Relaxed point defects in LaC2BrO6 (C2/c)

Each is one defect in a periodic cell, named by the atoms that it adds and removes. Nearby atoms may have rearranged, and its site needn't be the most stable one. Unless it was free, the lattice is the bulk crystal's, which may come from another functional.

One interstitial C atom (Br8C17La8O48, charge +1, atomic moments summing to 0.8 μB), loosely relaxed in r2SCAN:
81
Lattice="-9.6869 0 0.0671 4.4637 -9.3216 -6.5232 -4.4637 -9.3216 6.5232" pbc="T T T"
O -4.509 -10.12 -5.659
C 0.949 -10.739 -5.098
Br -1.307 -8.437 -4.882
La 3.215 -8.744 -4.817
O -3.059 -11.427 -4.56
C -3.976 -10.58 -4.575
O 1.828 -6.8 -4.602
O -4.578 -7.256 -4.526
O 1.412 -10.269 -3.992
O 0.36 -5.406 -3.56
O -4.535 -10.079 -3.489
O -5.464 -13.088 -2.898
O -0.382 -8.339 -2.723
O -1.865 -13.157 -2.484
O -1.934 -3.963 -2.392
O -6.782 -8.557 -2.335
Br 1.179 -14.591 -2.113
O -2.095 -7.122 -1.859
C -6.146 -3.372 -1.91
C -5.962 -12.507 -1.799
O -6.915 -11.708 -1.801
C -1.151 -7.94 -1.747
Br 1.122 -5.594 -1.658
La -3.798 -5.457 -1.655
La -3.699 -14.604 -1.615
Br -3.7 -10.202 -1.608
La -8.632 -10.039 -1.472
C -1.393 -12.669 -1.384
O -0.492 -11.809 -1.33
C -6.256 -8.064 -1.268
O -5.351 -7.214 -1.251
C -1.464 -3.495 -1.286
O -0.563 -2.615 -1.261
O -5.325 -12.891 -0.751
O -5.629 -3.863 -0.835
O -0.804 -8.487 -0.623
O -7.473 -16.908 -0.422
O -1.976 -13.184 -0.317
O -6.829 -8.566 -0.175
O -2.017 -3.999 -0.214
O -6.977 -14.75 -0.039
O -2.892 -10.079 0.327
O -7.794 -5.473 0.338
C -7.428 -15.825 0.352
O -2.904 -0.892 0.369
O -4.235 -5.634 0.734
O -4.119 -14.855 0.804
O -8.96 -10.21 0.949
O -4.405 -2.285 1.344
O -4.389 -11.391 1.44
C -3.47 -10.541 1.408
O -9.27 -6.826 1.421
C -8.366 -5.968 1.424
Br -1.137 -13.056 1.605
La -6.096 -3.922 1.565
C -8.12 -15.805 1.707
La -5.836 -13.19 1.712
Br -6.028 -8.387 1.684
La -10.757 -8.664 1.763
C -3.631 -6.002 1.778
Br -10.818 -3.73 1.792
C -3.561 -15.288 1.889
O -2.722 -6.816 1.938
C -8.435 -10.667 2.036
O -7.529 -11.523 2.075
O -7.706 -14.841 2.418
O -2.972 -10.037 2.489
O -7.851 -5.463 2.497
O -4.215 -5.316 2.83
O -9.001 -10.122 3.105
O -10.018 -13.197 3.532
O -5.19 -8.517 3.636
O -11.342 -8.682 4.292
O -11.528 -11.848 4.588
C -5.726 -7.965 4.712
O -6.615 -7.088 4.678
La -3.6 -10.185 4.858
O -10.015 -6.994 4.925
Br -8.192 -10.287 4.989
C -10.989 -7.724 5.012
O -5.205 -8.425 5.806

One interstitial C atom (Br8C17La8O48, charge -3, atomic moments summing to 0.6 μB), loosely relaxed in r2SCAN:
81
Lattice="-9.6869 0 0.0671 4.4637 -9.3216 -6.5232 -4.4637 -9.3216 6.5232" pbc="T T T"
O -4.589 -10.202 -5.714
C 0.996 -10.606 -5.166
Br -1.457 -8.398 -4.984
La 3.309 -8.574 -4.915
O 1.777 -6.812 -4.725
O -3.069 -11.439 -4.631
C -3.987 -10.591 -4.632
O 1.653 -10.286 -4.085
O -4.452 -9.978 -3.562
O -0.588 -8.621 -3.117
O -5.07 -12.647 -2.67
O -2.001 -3.743 -2.577
O -1.859 -13.036 -2.445
O -6.724 -8.33 -2.413
O -2.234 -7.411 -2.152
C -1.245 -8.154 -2.059
C -6.051 -3.415 -1.839
C -5.874 -12.486 -1.703
O -6.782 -11.591 -1.654
La -3.755 -14.559 -1.649
Br -3.631 -10.185 -1.634
La -8.45 -10.018 -1.581
C -1.658 -3.033 -1.529
O -5.364 -16.41 -1.393
Br -8.654 -14.908 -1.433
C -1.324 -12.596 -1.361
La -3.431 -5.404 -1.39
O -0.37 -11.784 -1.34
C -6.089 -8.005 -1.327
O -5.156 -7.19 -1.272
O -0.724 -8.577 -0.954
Br 0.002 -5.498 -0.993
O -5.483 -3.895 -0.789
O -5.738 -13.309 -0.699
O -2.306 -3.263 -0.471
O -6.819 -17.803 -0.326
O -1.907 -13.088 -0.283
O -6.575 -8.683 -0.29
O -2.836 -10.036 0.247
C -1.317 -5.931 0.326
O -3.056 -0.602 0.31
O -7.772 -14.787 0.421
O -7.125 -5.902 0.555
O -4.105 -14.839 0.668
O -8.985 -10.086 0.823
O -4.154 -5.56 0.966
O -4.273 -11.502 1.226
C -3.392 -10.618 1.308
O -4.389 -2.125 1.35
O -9.219 -16.163 1.502
C -8.301 -15.312 1.521
La -1.083 -8.341 1.51
C -7.874 -6.203 1.539
Br -5.851 -8.558 1.627
O -8.681 -7.183 1.583
La -5.98 -3.963 1.646
La -5.877 -13.307 1.671
Br -10.749 -12.991 1.728
C -3.564 -15.207 1.8
O -7.553 -11.425 1.926
C -8.459 -10.573 1.897
Br -10.771 -4.728 1.885
C -3.79 -6.086 2.088
O -3.091 -7.106 2.215
O -2.89 -10.163 2.399
O -7.743 -14.853 2.576
O -7.772 -5.402 2.579
O -3.997 -14.599 2.828
O -9.055 -10.045 2.97
O -4.303 -5.428 3.122
O -9.94 -13.181 3.578
O -5.157 -8.644 3.576
O -11.191 -8.496 4.04
O -6.604 -7.162 4.537
C -5.713 -8.026 4.615
O -11.484 -11.935 4.713
La -3.363 -10.059 4.82
O -5.162 -11.513 4.873
Br -8.312 -10.135 4.851
C -10.704 -7.971 5.109
O -5.17 -8.435 5.717

One interstitial Br atom (Br9C16La8O48, charge +1), loosely relaxed in r2SCAN:
81
Lattice="-9.6869 0 0.0671 4.4637 -9.3216 -6.5232 -4.4637 -9.3216 6.5232" pbc="T T T"
O -4.654 -9.881 -5.563
C 0.956 -10.742 -5.102
La 3.149 -8.522 -4.865
Br -1.468 -8.405 -4.848
O 1.722 -6.719 -4.579
O -3.261 -11.302 -4.519
C -4.189 -10.4 -4.486
O 1.453 -10.217 -4.036
O 0.23 -5.376 -3.535
O -4.702 -10.006 -3.377
O -5.504 -13.163 -2.946
O -0.617 -8.649 -2.946
O -1.86 -13.166 -2.492
O -6.809 -8.395 -2.387
O -1.831 -3.793 -2.445
C -6.113 -12.677 -1.881
O -7.029 -11.834 -1.924
C -1.193 -8.154 -1.87
O -2.106 -7.302 -1.903
C -5.881 -3.616 -1.931
La -3.82 -14.631 -1.643
Br 1.08 -5.619 -1.632
La -3.521 -5.49 -1.612
Br -8.529 -15.001 -1.462
La -8.534 -10.058 -1.548
C -1.334 -12.697 -1.414
O -0.415 -11.866 -1.358
Br -3.751 -10.248 -1.427
C -1.339 -3.261 -1.379
O -0.506 -2.333 -1.364
O -5.272 -16.498 -1.282
C -6.215 -7.965 -1.329
O -5.285 -7.145 -1.296
O -5.409 -4.126 -0.852
O -5.639 -13.159 -0.781
O -0.706 -8.627 -0.775
O -1.933 -13.211 -0.333
O -1.866 -3.824 -0.295
O -6.821 -17.75 -0.182
O -6.758 -8.528 -0.243
Br -7.28 -2.355 0.049
O -7.706 -5.595 0.285
O -2.984 -0.858 0.336
O -7.76 -14.809 0.351
O -2.906 -10.123 0.37
O -4.135 -14.704 0.819
O -3.89 -5.622 0.837
O -8.888 -10.17 0.886
O -9.241 -16.186 1.404
C -8.309 -15.37 1.436
O -4.422 -11.465 1.401
O -9.255 -6.833 1.4
C -8.333 -5.994 1.382
O -4.346 -2.346 1.405
Br -1.091 -13.088 1.467
C -3.504 -10.635 1.454
La -6.003 -13.273 1.648
Br -5.994 -8.328 1.571
Br -1.075 -3.682 1.572
La -5.758 -4.29 1.673
La -10.707 -8.696 1.754
C -3.652 -15.187 1.912
O -7.499 -11.496 2.028
C -8.417 -10.656 1.987
O -2.552 -6.951 2.042
C -3.452 -6.098 1.959
O -7.841 -5.434 2.437
O -7.717 -14.939 2.494
O -2.978 -10.164 2.532
O -4.09 -5.601 3.001
O -9.031 -10.174 3.05
O -9.824 -13.326 3.484
O -5.208 -8.405 3.559
O -11.147 -8.568 4.189
O -6.755 -7.067 4.515
O -11.288 -12.053 4.621
C -5.85 -7.914 4.601
La -3.542 -9.72 4.893
Br -8.235 -10.328 4.993
C -10.655 -8.017 5.249
O -5.413 -8.387 5.725

One interstitial Br atom (Br9C16La8O48, charge -1), loosely relaxed in r2SCAN:
81
Lattice="-9.6869 0 0.0671 4.4637 -9.3216 -6.5232 -4.4637 -9.3216 6.5232" pbc="T T T"
O -4.384 -10.057 -5.679
C 0.905 -10.517 -5.174
Br -1.46 -8.372 -4.966
La -6.31 -8.641 -4.825
O 1.833 -6.816 -4.666
O -3.031 -11.456 -4.573
C -3.922 -10.582 -4.594
O 1.474 -10.097 -4.09
O -4.519 -10.112 -3.515
O 0.47 -5.416 -3.499
O -0.646 -8.605 -3.134
O -5.474 -13.027 -2.884
O -1.921 -13.139 -2.425
O -6.695 -8.564 -2.403
O -1.952 -3.796 -2.27
O -2.428 -7.57 -2.21
C -1.407 -8.259 -2.089
C -6.07 -12.643 -1.775
C -6.019 -3.375 -1.823
O -6.995 -11.798 -1.744
La 1.103 -10.052 -1.67
La -3.708 -14.674 -1.595
Br -3.761 -10.37 -1.581
Br -8.289 -5.693 -1.641
Br 1.06 -14.89 -1.55
La -3.676 -5.542 -1.469
O -5.314 -16.389 -1.394
O -0.386 -2.423 -1.45
C -1.375 -12.688 -1.342
O -0.448 -11.853 -1.34
C -6.162 -8.158 -1.297
C -1.424 -3.121 -1.301
O -5.258 -7.305 -1.228
O -0.918 -8.749 -0.996
O -5.485 -3.881 -0.76
O -5.592 -13.217 -0.72
O -6.795 -17.761 -0.36
O -1.926 -13.204 -0.259
O -6.714 -8.742 -0.247
O -2.08 -3.207 -0.164
Br -1.342 -6.002 0.112
O -2.926 -10.21 0.286
O -3.063 -0.586 0.285
O -7.74 -14.784 0.448
O -7.511 -5.65 0.359
O -9.01 -10.186 0.823
O -4.134 -14.792 0.871
O -4.287 -5.658 0.992
O -4.442 -2.076 1.327
O -4.361 -11.565 1.418
C -3.457 -10.702 1.393
C -8.077 -6.171 1.44
O -9.195 -16.159 1.53
C -8.287 -15.299 1.53
La -1.159 -8.545 1.493
O -8.755 -7.215 1.472
La -5.986 -13.266 1.747
Br -5.942 -8.582 1.676
La -5.962 -3.927 1.676
Br -10.805 -3.27 1.742
Br -10.768 -13.047 1.751
C -3.527 -15.271 1.901
O -7.583 -11.509 1.947
C -8.495 -10.648 1.912
C -3.81 -6.108 2.108
O -3.108 -7.114 2.265
O -2.906 -10.192 2.438
O -7.786 -5.477 2.503
O -7.759 -14.813 2.61
O -9.067 -10.124 2.978
O -4.22 -5.341 3.13
O -9.934 -13.207 3.607
O -5.201 -8.688 3.589
O -11.117 -8.473 4.008
C -5.717 -8.069 4.643
O -6.593 -7.183 4.591
O -11.383 -11.83 4.714
Br -8.287 -10.174 4.893
La -12.954 -9.995 4.915
C -10.664 -7.952 5.093
O -5.163 -8.491 5.732

One interstitial Br atom (Br9C16La8O48, charge +2, atomic moments summing to 0.8 μB), loosely relaxed in r2SCAN:
81
Lattice="-9.6869 0 0.0671 4.4637 -9.3216 -6.5232 -4.4637 -9.3216 6.5232" pbc="T T T"
O -4.673 -9.889 -5.571
C 0.972 -10.727 -5.108
La 3.146 -8.501 -4.869
Br -1.453 -8.435 -4.809
O 1.73 -6.687 -4.577
O -3.228 -11.259 -4.527
C -4.188 -10.386 -4.492
O 1.469 -10.201 -4.046
O 0.225 -5.362 -3.531
O -4.7 -9.998 -3.381
O -5.499 -13.181 -2.961
O -0.605 -8.656 -2.95
O -1.859 -13.17 -2.486
O -6.846 -8.374 -2.387
O -1.848 -3.809 -2.438
O -7.037 -11.861 -1.953
C -6.112 -12.692 -1.899
C -1.183 -8.159 -1.866
O -2.109 -7.327 -1.905
C -5.879 -3.627 -1.922
La -3.818 -14.619 -1.652
Br 1.07 -5.585 -1.674
La -8.51 -10.094 -1.552
La -3.528 -5.517 -1.611
Br -8.528 -15.012 -1.456
C -1.335 -12.701 -1.406
Br -3.747 -10.238 -1.424
C -1.354 -3.282 -1.374
O -0.501 -2.369 -1.358
O -5.27 -16.522 -1.282
O -0.418 -11.871 -1.346
C -6.238 -7.959 -1.33
O -5.305 -7.144 -1.301
O -5.634 -13.156 -0.793
O -0.667 -8.61 -0.779
O -5.39 -4.12 -0.844
O -1.942 -13.218 -0.327
O -1.89 -3.828 -0.284
O -6.773 -8.534 -0.247
O -6.808 -17.731 -0.128
Br -7.273 -2.352 0.055
O -7.717 -5.614 0.232
O -2.956 -0.858 0.326
O -7.752 -14.8 0.354
O -2.898 -10.117 0.368
O -4.174 -14.721 0.821
O -3.871 -5.647 0.846
O -8.894 -10.175 0.9
O -9.225 -16.187 1.408
C -8.291 -15.372 1.436
O -4.421 -11.463 1.388
C -3.504 -10.632 1.448
O -9.256 -6.814 1.397
C -8.342 -5.97 1.354
O -4.346 -2.316 1.398
Br -1.095 -13.093 1.466
La -6.012 -13.244 1.642
Br -6 -8.325 1.565
Br -1.082 -3.685 1.568
La -5.702 -4.267 1.693
La -10.719 -8.713 1.766
C -3.659 -15.177 1.906
C -8.418 -10.64 2.006
C -3.44 -6.108 1.977
O -7.492 -11.47 2.059
O -2.536 -6.955 2.08
O -7.846 -5.372 2.381
O -7.685 -14.956 2.494
O -2.981 -10.163 2.528
O -4.083 -5.604 3.011
O -9.034 -10.156 3.068
O -9.827 -13.332 3.49
O -5.219 -8.406 3.549
O -11.142 -8.636 4.244
O -6.772 -7.059 4.477
O -11.311 -12.085 4.635
C -5.865 -7.903 4.582
La -3.598 -9.732 4.869
Br -8.226 -10.324 4.999
C -10.648 -8.044 5.276
O -5.435 -8.363 5.714

One interstitial O atom (Br8C16La8O49, charge +2), relaxed in r2SCAN:
81
Lattice="-9.6869 0 0.0671 4.4637 -9.3216 -6.5232 -4.4637 -9.3216 6.5232" pbc="T T T"
O -4.5 -10.111 -5.554
C 1.015 -10.617 -5.166
Br -1.575 -8.395 -4.827
La -6.323 -8.583 -4.747
O -3.072 -11.507 -4.531
C -3.97 -10.639 -4.5
O 1.533 -10.142 -4.08
O 0.315 -5.722 -3.498
O -4.502 -10.162 -3.383
O -5.578 -13.2 -2.944
O -0.876 -8.653 -2.944
O -7.696 -8.131 -2.51
O -1.752 -3.786 -2.458
O -1.898 -13.312 -2.41
C -6.142 -12.64 -1.873
O -7.026 -11.768 -1.916
C -1.355 -8.036 -1.873
O -2.163 -7.085 -1.908
C -6.041 -3.362 -1.854
Br 1.113 -14.946 -1.657
La 0.866 -10.164 -1.69
O -4.998 -7.525 -1.739
Br 1.11 -5.476 -1.666
La -3.819 -14.682 -1.611
La -3.591 -5.194 -1.629
Br -3.561 -10.423 -1.532
O -7.773 -7.38 -1.408
O -5.299 -16.48 -1.283
C -1.398 -12.844 -1.317
O -0.486 -11.987 -1.291
C -1.281 -3.332 -1.338
O -0.297 -2.568 -1.264
C -5.533 -8.333 -1.084
O -5.619 -13.114 -0.793
O -0.856 -8.531 -0.794
O -5.539 -3.877 -0.779
O -6.129 -9.115 -0.453
O -1.944 -3.79 -0.295
O -6.811 -17.81 -0.236
O -1.963 -13.333 -0.236
O -7.799 -5.344 0.227
O -7.797 -14.761 0.31
O -2.882 -0.776 0.282
O -2.773 -10.262 0.372
O -4.219 -5.631 0.737
O -8.846 -10 0.827
O -4.192 -14.752 0.872
O -9.284 -6.759 1.233
C -8.385 -5.913 1.319
O -4.36 -2.151 1.344
O -9.213 -16.156 1.429
C -8.334 -15.274 1.41
O -4.346 -11.534 1.414
C -3.43 -10.689 1.45
La -6.017 -13.225 1.612
O -2.546 -16.011 1.699
Br -10.789 -13.063 1.7
La -10.804 -8.629 1.713
La -5.918 -3.935 1.672
Br -10.824 -3.701 1.74
C -3.557 -15.301 1.842
C -3.647 -6.04 1.834
O -7.541 -11.45 1.935
C -8.408 -10.554 1.916
O -2.734 -6.889 1.857
Br -5.91 -8.419 2.092
O -7.84 -5.476 2.392
O -7.81 -14.757 2.475
O -2.991 -10.125 2.522
O -4.167 -5.475 2.907
O -8.996 -10.072 2.995
O -9.908 -13.141 3.583
O -5.136 -8.572 3.739
O -11.171 -8.504 4.129
O -11.441 -11.859 4.668
O -6.647 -7.165 4.725
C -5.744 -7.987 4.83
Br -8.175 -10.257 4.92
La -12.92 -10.054 5.067
C -10.68 -8.007 5.214
O -5.168 -8.46 5.853

One interstitial O atom (Br8C16La8O49, charge -2), loosely relaxed in r2SCAN:
81
Lattice="-9.6869 0 0.0671 4.4637 -9.3216 -6.5232 -4.4637 -9.3216 6.5232" pbc="T T T"
O -4.413 -9.995 -5.72
C 1.152 -10.645 -5.149
Br -1.326 -8.494 -5.111
La -6.313 -8.585 -4.842
O -3.068 -11.388 -4.606
C -3.994 -10.549 -4.636
O 1.777 -6.81 -4.613
O 1.698 -10.22 -4.052
O -4.657 -10.149 -3.571
O 0.274 -5.506 -3.51
O -0.512 -8.75 -3.281
O -5.448 -13.23 -2.872
O -2.015 -13 -2.452
O -2.264 -7.598 -2.455
O -6.717 -8.472 -2.381
C -1.265 -8.297 -2.266
O -1.776 -3.814 -2.34
C -6.058 -12.753 -1.805
O -6.971 -11.899 -1.842
C -6.003 -3.365 -1.809
La -3.671 -14.662 -1.592
Br -3.856 -10.299 -1.601
La -8.52 -10.097 -1.585
O -5.257 -16.413 -1.493
Br -8.515 -5.604 -1.537
Br -8.679 -14.761 -1.355
C -1.466 -12.581 -1.355
O -0.509 -11.771 -1.353
C -6.203 -8.044 -1.276
C -1.272 -3.262 -1.298
O -0.338 -2.428 -1.312
O -5.281 -7.225 -1.179
La -3.36 -5.671 -1.227
O -0.789 -8.714 -1.139
O -5.43 -3.858 -0.775
O -5.593 -13.252 -0.712
O -6.721 -17.806 -0.468
O -2.02 -13.085 -0.28
O -6.816 -8.601 -0.228
O -1.884 -3.667 -0.189
O -1.995 -6.563 0.076
O -3.045 -10.089 0.221
O -7.666 -5.378 0.31
O -2.787 -0.793 0.301
O -7.737 -14.76 0.534
O -4.138 -14.797 0.849
O -9.036 -10.084 0.858
O -4.334 -5.554 1.145
O -4.416 -11.516 1.345
C -3.542 -10.621 1.337
La -1.376 -8.202 1.257
O -9.003 -6.882 1.365
C -8.186 -5.954 1.397
O -4.245 -2.166 1.373
O -9.193 -16.124 1.616
C -8.276 -15.269 1.635
La -5.999 -13.276 1.746
Br -6.043 -8.496 1.676
La -5.946 -3.796 1.658
Br -10.722 -3.668 1.693
Br -10.823 -12.977 1.818
C -3.615 -15.293 1.918
O -7.589 -11.486 1.858
C -8.482 -10.597 1.891
C -3.867 -5.955 2.282
O -2.997 -10.108 2.372
O -3.175 -6.951 2.509
O -7.695 -5.428 2.472
O -7.742 -14.794 2.698
O -8.981 -10.096 3.015
O -4.276 -5.143 3.27
O -9.987 -13.203 3.59
O -5.24 -8.669 3.583
O -11.101 -8.45 3.895
C -5.696 -8.034 4.648
O -6.579 -7.149 4.624
O -11.368 -11.806 4.748
Br -8.145 -10.281 4.793
La -12.926 -9.954 4.863
C -10.616 -7.969 4.973
O -5.091 -8.428 5.717

One interstitial O atom (Br8C16La8O49, charge -1, atomic moments summing to 0.9 μB), loosely relaxed in r2SCAN:
81
Lattice="-9.6869 0 0.0671 4.4637 -9.3216 -6.5232 -4.4637 -9.3216 6.5232" pbc="T T T"
O -4.464 -10.056 -5.702
C 1.097 -10.662 -5.16
Br -1.38 -8.482 -5.04
La 3.354 -8.595 -4.923
O -3.08 -11.403 -4.572
C -3.995 -10.552 -4.61
O 1.763 -6.81 -4.6
O 1.649 -10.23 -4.071
O -4.603 -10.079 -3.537
O 0.294 -5.447 -3.517
O -0.536 -8.735 -3.194
O -5.436 -13.214 -2.893
O -2 -13.06 -2.423
O -6.744 -8.491 -2.391
O -1.853 -3.831 -2.369
O -2.031 -7.296 -2.335
C -1.142 -8.145 -2.164
O -6.956 -11.886 -1.858
C -6.042 -12.738 -1.821
C -6.025 -3.382 -1.811
La -3.698 -14.689 -1.583
Br -3.771 -10.25 -1.614
La -8.533 -10.118 -1.581
Br -8.535 -5.578 -1.55
O -5.293 -16.463 -1.444
Br -8.657 -14.81 -1.384
La -3.544 -5.551 -1.373
C -1.449 -12.627 -1.333
O -0.515 -11.793 -1.331
C -6.238 -8.013 -1.304
O -5.363 -7.131 -1.256
C -1.315 -3.321 -1.318
O -0.402 -2.469 -1.324
O -0.669 -8.567 -1.037
O -5.473 -3.876 -0.76
O -5.574 -13.231 -0.727
O -6.763 -17.834 -0.385
O -1.987 -13.149 -0.254
O -6.791 -8.573 -0.233
O -1.872 -3.805 -0.214
O -2.406 -6.984 0.016
O -2.943 -10.162 0.242
O -7.708 -5.394 0.325
O -2.827 -0.816 0.286
O -7.735 -14.775 0.478
O -4.152 -14.809 0.845
O -9.027 -10.092 0.855
O -4.144 -5.401 1.065
C -3.499 -10.646 1.346
O -9.137 -6.834 1.349
O -4.412 -11.499 1.354
La -1.263 -8.421 1.387
C -8.261 -5.953 1.398
O -4.302 -2.174 1.359
O -9.207 -16.145 1.537
C -8.303 -15.282 1.565
Br -5.967 -8.391 1.648
La -5.999 -13.278 1.713
La -5.987 -3.844 1.678
Br -10.735 -3.717 1.709
Br -10.805 -13.018 1.786
C -3.616 -15.28 1.92
O -7.569 -11.457 1.883
C -8.473 -10.585 1.905
C -3.672 -5.819 2.194
O -2.961 -10.137 2.398
O -2.786 -6.671 2.366
O -7.756 -5.476 2.485
O -7.796 -14.79 2.636
O -8.987 -10.078 3.015
O -4.272 -5.226 3.225
O -5.106 -8.518 3.545
O -9.975 -13.206 3.601
O -11.168 -8.496 3.98
C -5.658 -8.008 4.632
O -6.573 -7.156 4.626
O -11.393 -11.833 4.736
Br -8.157 -10.269 4.833
La -12.973 -10.013 4.915
C -10.661 -8.004 5.051
O -5.124 -8.479 5.707

La in place of one C atom (Br8C15La9O48, charge -3), relaxed in r2SCAN:
80
Lattice="-9.6869 0 0.0671 4.4637 -9.3216 -6.5232 -4.4637 -9.3216 6.5232" pbc="T T T"
O -4.363 -10.03 -5.667
C 1.094 -10.66 -5.165
Br -1.513 -8.529 -4.931
O -3.018 -11.539 -4.692
C -3.877 -10.637 -4.64
La -6.123 -8.456 -4.567
O 1.572 -7.156 -4.627
O 1.581 -10.254 -4.044
O -5.319 -6.503 -3.985
O -4.424 -10.183 -3.518
O -0.01 -5.967 -3.522
O -0.762 -8.849 -3.052
O -5.294 -13.059 -2.816
O -1.856 -13.148 -2.655
O -1.699 -3.793 -2.259
O -6.736 -8.68 -2.15
O -2.202 -7.39 -2.067
La -3.903 -5.609 -2.062
C -1.296 -8.234 -1.999
C -5.849 -3.156 -1.867
C -5.801 -12.567 -1.715
O -6.751 -11.742 -1.681
Br 0.95 -5.894 -1.714
Br -8.23 -14.68 -1.644
La -3.672 -14.688 -1.624
Br -3.622 -10.304 -1.605
C -1.256 -12.939 -1.541
La -8.566 -10.216 -1.539
O -5.25 -16.492 -1.436
O -0.345 -12.059 -1.409
C -1.178 -3.347 -1.2
O -0.241 -2.5 -1.148
C -6.273 -8.19 -1.038
O -5.317 -7.409 -0.951
O -5.786 -4.079 -0.959
O -0.736 -8.636 -0.904
O -5.209 -13.012 -0.656
O -0.433 -17.538 -0.633
O -1.639 -13.658 -0.534
O -6.777 -17.788 -0.349
O -1.748 -3.855 -0.113
O -7.661 -14.236 0.05
O -6.957 -8.631 0.016
O -2.892 -10.098 0.275
O -7.811 -5.571 0.261
O -2.768 -0.747 0.325
O -4.009 -5.357 0.442
O -4.304 -15.112 0.829
O -9.242 -10.388 0.906
O -4.769 -10.954 1.231
O -4.276 -2.195 1.238
C -3.691 -10.363 1.321
La -9.559 -13.852 1.379
O -9.272 -6.86 1.412
C -8.345 -6.016 1.375
La -5.895 -4.064 1.444
O -2.74 -6.855 1.511
C -3.643 -5.959 1.528
La -1.183 -8.587 1.554
La -5.82 -13.252 1.743
Br -10.655 -3.653 1.724
C -3.831 -15.654 1.888
Br -6.079 -8.349 1.903
O -7.602 -11.474 1.958
C -8.509 -10.617 1.972
Br -2.684 -12.915 2.339
O -3.17 -9.875 2.402
O -7.801 -5.511 2.431
O -7.605 -14.263 2.505
O -4.266 -5.595 2.598
O -8.857 -9.88 2.996
O -9.609 -12.69 3.6
O -5.109 -8.466 3.742
O -11.261 -8.377 4.018
C -5.549 -7.872 4.835
O -6.51 -7.072 4.83
O -11.005 -11.424 4.855
La -12.932 -10.046 4.938
Br -8.004 -10.125 4.968
C -10.678 -7.959 5.093

La in place of one C atom (Br8C15La9O48, charge -2, atomic moments summing to 0.8 μB), loosely relaxed in r2SCAN:
80
Lattice="-9.6869 0 0.0671 4.4637 -9.3216 -6.5232 -4.4637 -9.3216 6.5232" pbc="T T T"
O -4.406 -10.083 -5.676
C 1.108 -10.639 -5.174
Br -1.522 -8.535 -4.927
O -3.03 -11.549 -4.674
C -3.9 -10.655 -4.639
La -6.131 -8.427 -4.567
O 1.573 -7.133 -4.639
O 1.6 -10.224 -4.059
O -5.355 -6.424 -3.976
O -4.435 -10.173 -3.523
O -0.004 -5.951 -3.519
O -0.756 -8.838 -3.05
O -5.318 -13.085 -2.824
O -1.844 -13.168 -2.623
O -1.827 -3.871 -2.276
O -6.732 -8.685 -2.169
O -2.198 -7.383 -2.067
La -3.902 -5.634 -2.09
C -1.287 -8.226 -1.996
C -5.805 -3.162 -1.814
Br -8.309 -14.797 -1.66
C -5.839 -12.599 -1.726
O -6.806 -11.795 -1.7
Br 0.961 -5.875 -1.68
La -3.687 -14.704 -1.627
Br -3.621 -10.309 -1.62
La -8.569 -10.2 -1.559
C -1.242 -12.967 -1.511
O -5.282 -16.499 -1.404
O -0.282 -12.137 -1.387
O -0.352 -2.529 -1.251
C -1.278 -3.386 -1.235
C -6.257 -8.19 -1.064
O -5.293 -7.415 -1.001
O -0.729 -8.624 -0.9
O -5.713 -4.112 -0.941
O -5.26 -13.044 -0.658
O -0.414 -17.546 -0.636
O -1.661 -13.656 -0.491
O -6.801 -17.815 -0.329
O -7.783 -14.132 -0.068
O -1.807 -3.87 -0.123
O -6.93 -8.615 0
O -2.869 -10.098 0.264
O -7.809 -5.544 0.258
O -2.757 -0.723 0.313
O -4.039 -5.445 0.473
O -4.287 -15.057 0.837
O -9.238 -10.41 0.884
O -4.747 -10.945 1.219
O -4.258 -2.178 1.234
C -3.67 -10.343 1.306
O -9.24 -6.86 1.42
C -8.327 -6.003 1.377
La -9.67 -13.713 1.464
La -5.881 -4.038 1.452
La -1.145 -8.592 1.564
O -2.652 -6.807 1.581
C -3.576 -5.942 1.565
Br -10.674 -3.667 1.708
La -5.741 -13.184 1.779
C -3.827 -15.627 1.893
O -7.62 -11.522 1.937
Br -6.052 -8.326 1.883
C -8.501 -10.632 1.951
O -7.582 -14.326 2.323
O -3.16 -9.849 2.388
O -7.777 -5.494 2.426
Br -2.702 -12.851 2.461
O -4.148 -5.496 2.65
O -8.827 -9.884 2.967
O -9.57 -12.665 3.636
O -5.079 -8.434 3.733
O -11.264 -8.418 4.04
C -5.533 -7.87 4.834
O -6.497 -7.072 4.84
O -10.973 -11.45 4.934
La -12.945 -10.106 4.928
Br -7.978 -10.12 4.973
C -10.692 -7.99 5.116
